Relaxed structures from a DFT study of an adatom of Sb on free-standing monolayer 2H-MoSe2

They can include metastable forms and reference structures, such as a clean host or a free molecule. Learned potentials proposed many of the starting structures, and made any amorphous part.

A slab (Mo36SbSe72, charge -1), relaxed in r2SCAN+rVV10:
109
Lattice="19.822 0 0 -9.911 17.1663 0 0 0 19" pbc="T T F"
Se 0 1.907 6.647
Se 3.32 1.899 6.618
Se 6.611 1.903 6.648
Se 13.211 1.903 6.648
Se 16.502 1.899 6.618
Se -1.653 4.786 6.618
Se 1.652 4.786 6.619
Se 4.952 4.766 6.646
Se 8.259 4.766 6.649
Se 11.563 4.766 6.649
Se 14.87 4.766 6.646
Se -3.302 7.635 6.648
Se 3.302 7.635 6.648
Se 6.605 7.63 6.649
Se 9.911 7.629 6.65
Se 13.217 7.63 6.649
Se 8.257 10.492 6.649
Se 11.565 10.492 6.649
Se -6.602 13.35 6.648
Se 6.602 13.35 6.648
Se 9.911 13.355 6.646
Se -8.244 16.202 6.619
Se 8.244 16.202 6.619
Se 9.911 1.903 6.654
Se 0 7.63 6.654
Se -4.952 10.492 6.654
Se -1.65 10.492 6.656
Se 1.65 10.492 6.656
Se 4.952 10.492 6.654
Se -3.301 13.352 6.656
Se 0 13.351 6.659
Se 3.301 13.352 6.656
Se -4.955 16.212 6.653
Se -1.651 16.21 6.656
Se 1.651 16.21 6.656
Se 4.955 16.212 6.654
Mo 3.291 0.007 8.297
Mo 6.609 0 8.309
Mo 13.213 0 8.309
Mo 16.532 0.007 8.297
Mo 1.692 2.884 8.265
Mo 4.952 2.851 8.297
Mo 8.258 2.86 8.307
Mo 11.564 2.86 8.307
Mo 14.87 2.851 8.297
Mo 18.13 2.884 8.265
Mo -3.293 5.723 8.297
Mo 0 5.706 8.297
Mo 3.293 5.723 8.297
Mo 6.607 5.721 8.302
Mo 9.911 5.72 8.305
Mo 13.216 5.721 8.303
Mo -4.954 8.582 8.307
Mo -1.653 8.584 8.309
Mo 1.653 8.584 8.309
Mo 4.954 8.582 8.307
Mo 8.258 8.584 8.305
Mo 11.564 8.584 8.305
Mo -6.607 11.445 8.307
Mo -3.301 11.445 8.313
Mo 0 11.444 8.315
Mo 3.301 11.445 8.313
Mo 6.607 11.445 8.307
Mo 9.911 11.445 8.302
Mo -8.253 14.313 8.297
Mo -4.955 14.303 8.309
Mo -1.652 14.305 8.315
Mo 1.652 14.305 8.315
Mo 4.955 14.304 8.309
Mo 8.253 14.313 8.297
Mo 9.91 17.12 8.265
Mo 0 17.163 8.313
Se 0 1.907 9.932
Se 3.285 1.916 9.96
Se 6.6 1.909 9.963
Se 9.911 1.909 9.965
Se 13.222 1.909 9.963
Se 16.537 1.916 9.961
Se -1.65 4.747 9.961
Se 1.65 4.747 9.961
Se 4.948 4.764 9.954
Se 8.256 4.768 9.961
Se 11.566 4.768 9.962
Se 14.875 4.763 9.954
Se -3.301 7.622 9.963
Se 0 7.613 9.96
Se 3.301 7.622 9.963
Se 6.606 7.626 9.962
Se 9.911 7.629 9.961
Se 13.216 7.626 9.962
Se -4.957 10.489 9.965
Se -1.652 10.487 9.971
Se 1.652 10.487 9.971
Se 4.957 10.489 9.965
Se 8.261 10.493 9.962
Se 11.561 10.493 9.962
Se -6.612 13.357 9.963
Se -3.306 13.353 9.97
Se 0 13.351 9.972
Se 3.306 13.353 9.97
Se 6.612 13.357 9.963
Se 9.911 13.36 9.954
Se -8.276 16.224 9.961
Se -4.969 16.22 9.959
Se -1.655 16.214 9.97
Se 1.654 16.214 9.97
Se 4.969 16.22 9.96
Se 8.276 16.225 9.961
Sb -0.004 1.909 12.382

A slab (Mo36SbSe72, charge -1, net moment 2 μB), relaxed in r2SCAN+rVV10:
109
Lattice="19.822 0 0 -9.911 17.1663 0 0 0 19" pbc="T T F"
Se 0.013 1.9 6.549
Se 3.292 1.9 6.549
Se 6.606 1.905 6.537
Se 9.911 1.903 6.539
Se 13.215 1.903 6.539
Se 16.521 1.905 6.537
Se -1.648 4.767 6.537
Se 4.953 4.767 6.537
Se 8.258 4.767 6.537
Se 11.563 4.766 6.536
Se 14.869 4.767 6.537
Se -3.299 7.631 6.538
Se 0.004 7.624 6.547
Se 3.301 7.624 6.547
Se 6.604 7.631 6.539
Se 9.91 7.63 6.536
Se 13.217 7.63 6.536
Se -4.951 10.492 6.539
Se -1.649 10.492 6.544
Se 1.652 10.49 6.546
Se 4.954 10.491 6.544
Se 8.256 10.492 6.538
Se 11.564 10.493 6.537
Se -6.606 13.354 6.537
Se -3.305 13.357 6.547
Se 0.001 13.351 6.546
Se 3.304 13.351 6.546
Se 6.61 13.357 6.547
Se 9.911 13.354 6.537
Se -8.258 16.227 6.549
Se -1.657 16.211 6.547
Se 1.652 16.21 6.544
Se 4.962 16.211 6.547
Se 1.653 4.757 6.554
Se -4.964 16.218 6.555
Se 8.269 16.217 6.554
Mo 0.013 0.006 8.224
Mo 3.292 0.007 8.225
Mo 6.606 0.005 8.204
Mo 9.911 -0.001 8.2
Mo 13.216 -0.001 8.199
Mo 16.521 0.005 8.203
Mo 1.653 2.847 8.225
Mo -1.65 2.86 8.182
Mo 4.955 2.86 8.182
Mo 8.261 2.859 8.193
Mo 11.563 2.86 8.194
Mo 14.866 2.859 8.193
Mo -3.302 5.723 8.193
Mo -0.003 5.717 8.203
Mo 3.308 5.717 8.203
Mo 6.607 5.723 8.193
Mo 9.912 5.722 8.192
Mo 13.215 5.722 8.191
Mo -4.954 8.583 8.194
Mo -1.65 8.583 8.199
Mo 1.653 8.585 8.203
Mo 4.955 8.583 8.199
Mo 8.259 8.583 8.194
Mo 11.563 8.583 8.191
Mo -6.605 11.444 8.193
Mo -3.303 11.445 8.199
Mo 0.002 11.444 8.203
Mo 3.303 11.444 8.203
Mo 6.607 11.445 8.199
Mo 9.91 11.444 8.193
Mo -8.258 14.306 8.182
Mo -4.961 14.304 8.204
Mo -1.649 14.304 8.204
Mo 1.652 14.304 8.203
Mo 4.954 14.304 8.203
Mo 8.266 14.304 8.203
Se 8.26 4.768 9.848
Se 11.564 4.77 9.849
Se 14.867 4.768 9.847
Se 9.913 7.628 9.849
Se 13.214 7.628 9.849
Se 11.563 10.49 9.847
Se 0.019 1.896 9.903
Se 3.285 1.896 9.905
Se 6.603 1.914 9.856
Se 9.91 1.908 9.853
Se 13.217 1.908 9.853
Se 16.523 1.914 9.856
Se -1.655 4.761 9.856
Se 1.652 4.771 9.867
Se 4.96 4.761 9.856
Se -3.304 7.627 9.853
Se -0.001 7.626 9.857
Se 3.306 7.626 9.858
Se 6.609 7.627 9.853
Se -4.957 10.49 9.853
Se -1.653 10.489 9.857
Se 1.653 10.491 9.862
Se 4.957 10.489 9.856
Se 8.262 10.491 9.853
Se -6.615 13.351 9.856
Se -3.307 13.352 9.858
Se 0.002 13.351 9.862
Se 3.304 13.351 9.862
Se 6.611 13.352 9.858
Se 9.92 13.351 9.856
Se -8.259 16.234 9.904
Se -4.953 16.211 9.867
Se -1.653 16.215 9.858
Se 1.653 16.214 9.857
Se 4.958 16.215 9.857
Se 8.258 16.211 9.867
Sb 1.653 0.955 12.464

A slab (Mo36SbSe72, charge -1), relaxed in HSE06:
109
Lattice="19.6876 0 0 -9.8438 17.05 0 0 0 19" pbc="T T F"
Se 0 1.894 6.648
Se 3.297 1.886 6.625
Se 16.391 1.886 6.625
Se 14.77 4.734 6.649
Se -1.641 4.753 6.624
Se 1.641 4.753 6.625
Se -8.188 16.094 6.625
Se 8.188 16.094 6.625
Se 6.566 1.89 6.652
Se 9.844 1.89 6.657
Se 13.122 1.89 6.652
Se 4.918 4.734 6.65
Se 8.203 4.733 6.652
Se 11.485 4.733 6.651
Se -3.279 7.583 6.651
Se 0 7.578 6.658
Se 3.279 7.582 6.652
Se 6.56 7.578 6.652
Se 9.844 7.578 6.652
Se 13.128 7.579 6.651
Se -4.919 10.421 6.657
Se -1.639 10.421 6.659
Se 1.639 10.421 6.659
Se 4.919 10.421 6.657
Se 8.201 10.421 6.652
Se 11.486 10.421 6.652
Se -6.557 13.261 6.652
Se -3.279 13.262 6.66
Se 0 13.261 6.663
Se 3.279 13.262 6.659
Se 6.557 13.261 6.652
Se 9.844 13.266 6.65
Se -4.922 16.103 6.658
Se -1.64 16.1 6.66
Se 1.64 16.1 6.659
Se 4.922 16.102 6.658
Mo 3.269 0.007 8.295
Mo 6.564 0 8.306
Mo 13.124 0 8.306
Mo 16.419 0.007 8.294
Mo 4.918 2.833 8.294
Mo 8.202 2.841 8.303
Mo 11.486 2.841 8.303
Mo 14.769 2.833 8.293
Mo 1.677 2.862 8.264
Mo 18.011 2.863 8.264
Mo -3.272 5.684 8.293
Mo 0 5.669 8.294
Mo 3.272 5.684 8.294
Mo 6.562 5.683 8.298
Mo 9.844 5.682 8.3
Mo 13.126 5.683 8.298
Mo -4.921 8.524 8.303
Mo -1.642 8.526 8.305
Mo 1.642 8.526 8.306
Mo 4.921 8.524 8.303
Mo 8.202 8.526 8.301
Mo 11.486 8.526 8.3
Mo -6.562 11.368 8.303
Mo -3.279 11.368 8.309
Mo 0 11.366 8.311
Mo 3.279 11.368 8.309
Mo 6.562 11.368 8.303
Mo 9.844 11.368 8.298
Mo -8.197 14.216 8.294
Mo -4.922 14.207 8.306
Mo -1.641 14.208 8.311
Mo 1.641 14.208 8.311
Mo 4.922 14.207 8.306
Mo 8.198 14.216 8.294
Mo 0 17.048 8.309
Mo 9.844 17.008 8.264
Se 0 1.895 9.928
Se 4.914 4.732 9.944
Se 11.487 4.737 9.95
Se 14.773 4.732 9.943
Se 0 7.562 9.949
Se 9.844 7.578 9.949
Se 13.126 7.575 9.95
Se 9.844 13.27 9.944
Se -4.935 16.11 9.95
Se 4.935 16.11 9.949
Se 3.261 1.903 9.951
Se 6.556 1.896 9.953
Se 9.844 1.896 9.954
Se 13.132 1.896 9.952
Se 16.426 1.904 9.951
Se -1.638 4.714 9.951
Se 1.638 4.714 9.951
Se 8.201 4.737 9.95
Se -3.279 7.571 9.952
Se 3.279 7.571 9.952
Se 6.562 7.575 9.95
Se -4.923 10.418 9.954
Se -1.641 10.416 9.959
Se 1.641 10.416 9.959
Se 4.924 10.418 9.954
Se 8.205 10.421 9.95
Se 11.483 10.421 9.95
Se -6.568 13.266 9.952
Se -3.284 13.262 9.96
Se 0 13.261 9.961
Se 3.284 13.262 9.959
Se 6.568 13.266 9.952
Se -8.221 16.116 9.951
Se -1.643 16.104 9.96
Se 1.643 16.104 9.959
Se 8.221 16.116 9.952
Sb -0.002 1.899 12.376

A slab (Mo36SbSe72, charge -1, net moment 2 μB), relaxed in HSE06:
109
Lattice="19.6876 0 0 -9.8438 17.05 0 0 0 19" pbc="T T F"
Se 0.015 1.886 6.502
Se 3.267 1.886 6.502
Se 6.559 1.892 6.488
Se 9.843 1.891 6.489
Se 13.126 1.891 6.488
Se 16.41 1.892 6.487
Se -1.637 4.734 6.487
Se 1.641 4.723 6.505
Se 4.918 4.734 6.487
Se 8.201 4.734 6.486
Se 11.484 4.734 6.485
Se 14.768 4.735 6.486
Se -3.278 7.579 6.488
Se 0.003 7.573 6.495
Se 3.278 7.573 6.495
Se 6.559 7.579 6.488
Se 9.842 7.578 6.485
Se 13.127 7.579 6.485
Se -4.919 10.422 6.488
Se -1.639 10.421 6.493
Se 1.641 10.419 6.495
Se 4.92 10.421 6.493
Se 8.201 10.422 6.488
Se 11.484 10.422 6.487
Se -6.562 13.265 6.487
Se -3.284 13.266 6.496
Se 0 13.261 6.495
Se 3.281 13.261 6.495
Se 6.565 13.266 6.496
Se 9.843 13.265 6.488
Se -8.203 16.119 6.502
Se -4.933 16.109 6.507
Se -1.646 16.102 6.496
Se 1.641 16.1 6.493
Se 4.928 16.102 6.496
Se 8.214 16.109 6.506
Mo 6.561 0.005 8.146
Mo 9.844 -0.001 8.142
Mo 13.126 -0.001 8.141
Mo 16.408 0.005 8.146
Mo -1.638 2.841 8.126
Mo 4.919 2.84 8.127
Mo 8.204 2.841 8.136
Mo 11.485 2.841 8.137
Mo 14.766 2.841 8.136
Mo -3.281 5.684 8.135
Mo -0.004 5.679 8.145
Mo 3.286 5.68 8.145
Mo 6.562 5.684 8.136
Mo 9.844 5.683 8.134
Mo 13.125 5.683 8.134
Mo -4.921 8.525 8.136
Mo -1.64 8.525 8.141
Mo 1.641 8.526 8.145
Mo 4.921 8.525 8.141
Mo 8.202 8.525 8.136
Mo 11.484 8.525 8.134
Mo -6.562 11.367 8.136
Mo -3.281 11.367 8.141
Mo 0.001 11.367 8.144
Mo 3.281 11.367 8.144
Mo 6.562 11.367 8.141
Mo 9.843 11.367 8.136
Mo -8.203 14.211 8.127
Mo -4.928 14.206 8.146
Mo -1.639 14.208 8.146
Mo 1.641 14.207 8.145
Mo 4.921 14.207 8.145
Mo 8.208 14.207 8.146
Mo 0.011 0.006 8.171
Mo 3.269 0.007 8.172
Mo 1.641 2.828 8.171
Se 0.017 1.885 9.841
Se 3.264 1.885 9.842
Se 6.558 1.901 9.792
Se 9.843 1.896 9.788
Se 13.127 1.896 9.788
Se 16.412 1.902 9.791
Se -1.644 4.729 9.791
Se 1.641 4.742 9.802
Se 4.926 4.728 9.791
Se 8.203 4.736 9.783
Se 11.485 4.737 9.784
Se 14.766 4.736 9.783
Se -3.282 7.576 9.787
Se -0.002 7.575 9.792
Se 3.283 7.575 9.792
Se 6.563 7.576 9.787
Se 9.845 7.577 9.784
Se 13.124 7.577 9.784
Se -4.924 10.42 9.788
Se -1.642 10.418 9.791
Se 1.641 10.42 9.795
Se 4.923 10.418 9.791
Se 8.205 10.42 9.788
Se 11.484 10.419 9.783
Se -6.571 13.261 9.792
Se -3.284 13.261 9.793
Se 0.001 13.26 9.796
Se 3.281 13.26 9.795
Se 6.565 13.26 9.793
Se 9.852 13.262 9.791
Se -8.204 16.121 9.842
Se -4.917 16.1 9.803
Se -1.642 16.105 9.793
Se 1.641 16.104 9.792
Se 4.923 16.105 9.793
Se 8.198 16.1 9.803
Sb 1.643 0.95 12.515

A slab (Mo36SbSe72, charge -2, net moment 1 μB), relaxed in r2SCAN+rVV10:
109
Lattice="19.822 0 0 -9.911 17.1663 0 0 0 19" pbc="T T F"
Se 0.001 1.908 6.647
Se 3.315 1.901 6.613
Se 6.61 1.905 6.635
Se 9.911 1.905 6.639
Se 13.215 1.904 6.635
Se 16.508 1.901 6.612
Se -1.65 4.782 6.612
Se 1.653 4.782 6.612
Se 4.95 4.766 6.635
Se 8.259 4.766 6.634
Se 11.566 4.767 6.634
Se 14.873 4.766 6.632
Se -3.299 7.633 6.634
Se 0.001 7.627 6.642
Se 3.302 7.632 6.636
Se 6.606 7.631 6.634
Se 9.912 7.63 6.634
Se 13.219 7.629 6.633
Se -4.952 10.493 6.638
Se -1.649 10.491 6.641
Se 1.652 10.492 6.642
Se 4.954 10.493 6.639
Se 8.259 10.493 6.633
Se 11.566 10.494 6.633
Se -6.603 13.352 6.634
Se -3.301 13.354 6.641
Se 0.001 13.353 6.644
Se 3.304 13.353 6.642
Se 6.605 13.354 6.635
Se 9.911 13.359 6.634
Se -8.246 16.208 6.612
Se -4.958 16.215 6.642
Se -1.651 16.212 6.642
Se 1.654 16.212 6.642
Se 4.959 16.216 6.641
Se 8.249 16.206 6.611
Mo 3.291 0.009 8.286
Mo 6.608 0.003 8.293
Mo 9.913 -0.001 8.295
Mo 13.217 0.002 8.293
Mo 16.536 0.008 8.286
Mo 1.69 2.885 8.263
Mo 4.951 2.851 8.284
Mo 8.259 2.861 8.29
Mo 11.566 2.861 8.29
Mo 14.873 2.854 8.283
Mo 18.133 2.883 8.262
Mo -3.294 5.722 8.283
Mo 0.004 5.706 8.287
Mo 3.293 5.722 8.285
Mo 6.607 5.723 8.286
Mo 9.913 5.721 8.287
Mo 13.219 5.721 8.285
Mo -4.952 8.583 8.289
Mo -1.651 8.583 8.293
Mo 1.653 8.583 8.294
Mo 4.956 8.583 8.29
Mo 8.259 8.585 8.287
Mo 11.566 8.584 8.286
Mo -6.607 11.447 8.289
Mo -3.301 11.445 8.295
Mo 0.001 11.444 8.297
Mo 3.305 11.445 8.296
Mo 6.609 11.446 8.29
Mo 9.912 11.446 8.285
Mo -8.252 14.316 8.284
Mo -4.956 14.305 8.293
Mo -1.652 14.307 8.297
Mo 1.654 14.307 8.298
Mo 4.957 14.307 8.293
Mo 8.255 14.317 8.284
Mo 9.91 17.123 8.262
Se 0 1.908 9.93
Se 3.289 1.915 9.95
Se 6.603 1.91 9.946
Se 9.912 1.911 9.945
Se 13.222 1.91 9.945
Se 16.535 1.916 9.949
Se -1.65 4.752 9.949
Se 4.95 4.766 9.938
Se 8.258 4.77 9.942
Se 11.568 4.77 9.941
Se 14.874 4.766 9.938
Se -3.301 7.624 9.945
Se 0 7.616 9.944
Se 3.303 7.624 9.945
Se 6.609 7.628 9.942
Se 9.912 7.63 9.94
Se 13.217 7.627 9.941
Se -4.957 10.49 9.945
Se 4.958 10.49 9.946
Se 8.262 10.492 9.942
Se 11.563 10.493 9.941
Se -6.611 13.355 9.945
Se 6.613 13.357 9.945
Se 9.912 13.36 9.937
Se -8.272 16.223 9.949
Se -4.967 16.22 9.943
Se 4.969 16.221 9.944
Se 1.653 4.752 9.952
Se -1.651 10.487 9.95
Se 1.654 10.489 9.951
Se -3.305 13.354 9.95
Se 0.001 13.353 9.951
Se 3.308 13.353 9.951
Se -1.653 16.215 9.95
Se 1.657 16.215 9.951
Se 8.275 16.222 9.951
Sb -0.017 1.904 12.389

A slab (Mo36SbSe72, charge -2, net moment 1 μB), relaxed in r2SCAN+rVV10:
109
Lattice="19.822 0 0 -9.911 17.1663 0 0 0 19" pbc="T T F"
Se 0.017 1.899 6.509
Se 3.295 1.9 6.508
Se 6.606 1.905 6.492
Se 9.914 1.903 6.491
Se 13.221 1.903 6.491
Se 16.526 1.905 6.492
Se -1.643 4.764 6.493
Se 1.656 4.753 6.513
Se 4.955 4.765 6.492
Se 8.261 4.766 6.489
Se 11.566 4.766 6.486
Se 14.874 4.765 6.49
Se -3.297 7.629 6.49
Se 0.008 7.622 6.501
Se 3.305 7.622 6.5
Se 6.607 7.63 6.491
Se 9.913 7.629 6.486
Se 13.221 7.63 6.486
Se -4.949 10.492 6.49
Se -1.646 10.491 6.496
Se 1.655 10.49 6.498
Se 4.958 10.49 6.496
Se 8.261 10.493 6.491
Se 11.567 10.494 6.49
Se -6.603 13.357 6.492
Se -3.304 13.358 6.5
Se 0.003 13.351 6.498
Se 3.309 13.352 6.498
Se 6.615 13.358 6.5
Se 9.915 13.355 6.491
Se -8.256 16.228 6.508
Se -4.964 16.219 6.512
Se -1.655 16.212 6.5
Se 1.655 16.211 6.496
Se 4.967 16.212 6.5
Se 8.277 16.22 6.514
Mo 9.913 -0.001 8.149
Mo 13.221 -0.001 8.149
Mo -1.647 2.858 8.14
Mo 4.957 2.86 8.138
Mo 8.263 2.859 8.144
Mo 11.567 2.86 8.143
Mo 14.872 2.858 8.144
Mo -3.296 5.722 8.144
Mo 6.61 5.722 8.144
Mo 9.915 5.722 8.14
Mo 13.218 5.721 8.14
Mo -4.951 8.583 8.143
Mo -1.648 8.581 8.149
Mo 4.958 8.581 8.149
Mo 8.263 8.583 8.143
Mo 11.566 8.582 8.14
Mo -6.601 11.446 8.144
Mo -3.302 11.444 8.149
Mo 6.612 11.446 8.149
Mo 9.913 11.446 8.144
Mo -8.257 14.306 8.138
Mo 0.019 0.007 8.183
Mo 3.294 0.008 8.182
Mo 6.608 0.006 8.156
Mo 16.524 0.006 8.157
Mo 1.656 2.844 8.183
Mo 0 5.715 8.157
Mo 3.312 5.716 8.156
Mo 1.656 8.583 8.154
Mo 0.005 11.444 8.152
Mo 3.306 11.444 8.152
Mo -4.96 14.305 8.156
Mo -1.647 14.305 8.154
Mo 1.656 14.303 8.152
Mo 4.96 14.305 8.154
Mo 8.271 14.302 8.156
Se 6.608 1.914 9.806
Se 9.914 1.908 9.8
Se 13.219 1.909 9.8
Se 16.524 1.914 9.808
Se -1.652 4.762 9.808
Se 1.656 4.771 9.821
Se 4.965 4.761 9.807
Se 8.265 4.769 9.795
Se 11.566 4.77 9.796
Se 14.87 4.768 9.795
Se -3.302 7.628 9.801
Se 0.002 7.626 9.806
Se 3.31 7.627 9.807
Se 6.612 7.628 9.8
Se 9.916 7.627 9.796
Se 13.217 7.628 9.795
Se -4.954 10.489 9.8
Se -1.649 10.489 9.803
Se 1.655 10.491 9.808
Se 4.961 10.489 9.803
Se 8.266 10.49 9.8
Se 11.567 10.49 9.794
Se 0.005 13.35 9.808
Se 9.922 13.349 9.808
Se -6.611 13.351 9.807
Se -3.303 13.351 9.806
Se 3.308 13.351 9.808
Se 6.614 13.351 9.807
Se -4.95 16.211 9.821
Se -1.649 16.215 9.806
Se 1.655 16.214 9.803
Se 4.961 16.214 9.807
Se 8.261 16.21 9.82
Se 0.016 1.899 9.857
Se 3.296 1.9 9.857
Se -8.256 16.225 9.856
Sb 1.665 0.953 12.514

A slab (Mo36SbSe72, charge +1, net moment 2 μB), relaxed in HSE06:
109
Lattice="19.6876 0 0 -9.8438 17.05 0 0 0 19" pbc="T T F"
Se 0.003 1.913 6.588
Se 3.283 1.912 6.584
Se 6.562 1.912 6.582
Se 9.842 1.912 6.584
Se 13.122 1.913 6.588
Se 16.406 1.906 6.595
Se -1.64 4.752 6.585
Se 1.641 4.753 6.584
Se 4.922 4.752 6.583
Se 8.202 4.752 6.583
Se 11.484 4.753 6.584
Se 14.765 4.752 6.585
Se -3.281 7.595 6.584
Se 0.002 7.596 6.585
Se 3.281 7.592 6.588
Se 6.562 7.592 6.593
Se 9.843 7.592 6.587
Se 13.123 7.596 6.585
Se -4.923 10.438 6.585
Se -1.639 10.438 6.585
Se 1.645 10.44 6.594
Se 4.921 10.428 6.594
Se 8.204 10.428 6.594
Se 11.48 10.439 6.594
Se -6.56 13.28 6.588
Se -3.281 13.279 6.584
Se -0.003 13.28 6.588
Se 3.273 13.283 6.595
Se 6.562 13.278 6.643
Se 9.852 13.282 6.594
Se -8.201 16.122 6.593
Se -4.921 16.122 6.583
Se -1.642 16.122 6.584
Se 1.638 16.121 6.593
Se 4.914 16.125 6.595
Se 8.21 16.126 6.595
Mo 0.004 0.025 8.246
Mo 3.286 0.02 8.238
Mo 6.562 0.018 8.234
Mo 9.839 0.02 8.238
Mo 13.121 0.025 8.247
Mo 16.406 0.011 8.25
Mo -1.638 2.859 8.24
Mo 1.644 2.86 8.236
Mo 4.923 2.858 8.234
Mo 8.202 2.859 8.234
Mo 11.481 2.86 8.236
Mo 14.762 2.859 8.24
Mo -3.281 5.7 8.235
Mo 0 5.7 8.235
Mo 3.282 5.697 8.236
Mo 6.562 5.695 8.238
Mo 9.843 5.697 8.236
Mo 13.124 5.7 8.235
Mo -4.923 8.543 8.235
Mo -1.64 8.543 8.235
Mo 1.642 8.54 8.239
Mo 4.917 8.535 8.246
Mo 8.208 8.535 8.246
Mo 11.483 8.54 8.239
Mo -6.561 11.387 8.239
Mo -3.281 11.385 8.235
Mo -0.002 11.387 8.239
Mo 3.287 11.387 8.249
Mo 9.838 11.387 8.249
Mo -8.194 14.225 8.246
Mo -4.92 14.228 8.236
Mo -1.643 14.228 8.236
Mo 1.631 14.225 8.246
Mo 6.562 11.336 8.256
Mo 4.88 14.25 8.257
Mo 8.244 14.25 8.256
Se 6.563 13.278 9.823
Se 0.007 1.923 9.892
Se 3.285 1.914 9.888
Se 6.562 1.912 9.885
Se 9.839 1.914 9.888
Se 13.118 1.923 9.892
Se 16.406 1.918 9.891
Se 4.921 4.749 9.887
Se 8.203 4.749 9.887
Se -1.641 4.756 9.887
Se 1.641 4.753 9.887
Se 11.484 4.753 9.887
Se 14.765 4.756 9.887
Se -3.281 7.595 9.885
Se -0.002 7.594 9.887
Se 3.275 7.584 9.892
Se 6.562 7.581 9.892
Se 9.85 7.584 9.892
Se 13.127 7.594 9.887
Se -4.92 10.436 9.887
Se -1.643 10.436 9.887
Se 1.635 10.434 9.89
Se 4.909 10.413 9.904
Se 8.216 10.413 9.904
Se 11.489 10.434 9.89
Se -6.549 13.278 9.892
Se -3.282 13.279 9.887
Se -0.014 13.278 9.892
Se 3.254 13.279 9.905
Se 9.87 13.279 9.904
Se -8.191 16.127 9.893
Se -4.918 16.122 9.887
Se -1.645 16.122 9.888
Se 1.628 16.127 9.893
Se 4.908 16.143 9.905
Se 8.216 16.143 9.905
Sb 6.586 13.287 12.418

A slab (Mo36SbSe72, net moment 3 μB), relaxed in HSE06:
109
Lattice="19.6876 0 0 -9.8438 17.05 0 0 0 19" pbc="T T F"
Se 0 1.895 6.147
Se 3.281 1.894 6.146
Se 6.563 1.894 6.146
Se 9.844 1.894 6.146
Se 13.126 1.895 6.147
Se -1.641 4.735 6.148
Se 1.64 4.736 6.147
Se 4.922 4.736 6.146
Se 8.203 4.736 6.146
Se 11.485 4.736 6.146
Se 14.766 4.735 6.148
Se -3.281 7.577 6.147
Se 0 7.578 6.147
Se 3.281 7.578 6.147
Se 6.563 7.578 6.146
Se 9.844 7.578 6.146
Se 13.125 7.578 6.147
Se -4.922 10.419 6.147
Se -1.64 10.42 6.147
Se 1.641 10.42 6.148
Se 4.921 10.42 6.147
Se 8.204 10.42 6.147
Se 11.484 10.42 6.148
Se -6.563 13.261 6.148
Se -3.281 13.261 6.147
Se 0.001 13.261 6.148
Se -8.203 16.102 6.147
Se -4.922 16.102 6.147
Se -1.641 16.102 6.147
Se 1.641 16.102 6.147
Se 16.406 1.892 6.15
Se 3.283 13.262 6.151
Se 6.563 13.262 6.151
Se 9.842 13.262 6.15
Se 4.923 16.102 6.151
Se 8.202 16.102 6.151
Mo 0.002 0.001 7.797
Mo 3.282 0 7.797
Mo 6.563 0 7.796
Mo 9.843 0 7.797
Mo 13.124 0.001 7.797
Mo 16.406 -0.001 7.803
Mo -1.64 2.841 7.799
Mo 1.641 2.842 7.797
Mo 4.922 2.842 7.796
Mo 8.203 2.842 7.796
Mo 11.484 2.842 7.797
Mo 14.766 2.841 7.799
Mo -3.281 5.683 7.798
Mo 0 5.683 7.797
Mo 3.281 5.683 7.796
Mo 6.563 5.683 7.796
Mo 9.844 5.683 7.796
Mo 13.125 5.683 7.797
Mo -4.922 8.525 7.797
Mo -1.641 8.525 7.797
Mo 1.641 8.525 7.797
Mo 4.922 8.524 7.797
Mo 8.203 8.524 7.797
Mo 11.485 8.525 7.797
Mo -6.563 11.367 7.797
Mo -3.281 11.367 7.797
Mo 0 11.367 7.798
Mo 3.282 11.366 7.799
Mo 6.563 11.365 7.797
Mo 9.844 11.366 7.798
Mo -8.203 14.209 7.798
Mo -4.922 14.208 7.797
Mo -1.641 14.208 7.797
Mo 1.641 14.209 7.799
Mo 4.923 14.209 7.803
Mo 8.203 14.208 7.803
Se 0.002 1.895 9.448
Se 3.282 1.895 9.446
Se 6.563 1.895 9.446
Se 9.843 1.895 9.446
Se 13.124 1.895 9.448
Se -1.64 4.737 9.448
Se 1.641 4.736 9.447
Se 4.922 4.736 9.446
Se 8.203 4.736 9.446
Se 11.484 4.736 9.447
Se 14.765 4.737 9.448
Se -3.281 7.578 9.447
Se 0 7.578 9.447
Se 3.281 7.577 9.447
Se 6.563 7.577 9.446
Se 9.844 7.577 9.447
Se 13.125 7.578 9.447
Se -4.922 10.419 9.447
Se -1.641 10.419 9.447
Se 1.64 10.419 9.448
Se 4.922 10.418 9.448
Se 8.203 10.418 9.448
Se 11.485 10.419 9.447
Se -6.562 13.261 9.447
Se -3.281 13.261 9.447
Se -0.001 13.261 9.448
Se -8.202 16.104 9.448
Se -4.922 16.103 9.447
Se -1.641 16.103 9.447
Se 1.639 16.104 9.448
Se 16.406 1.896 9.451
Se 3.28 13.26 9.451
Se 6.563 13.257 9.451
Se 9.846 13.26 9.45
Se 4.919 16.105 9.451
Se 8.206 16.104 9.451
Sb 6.554 15.157 12.854
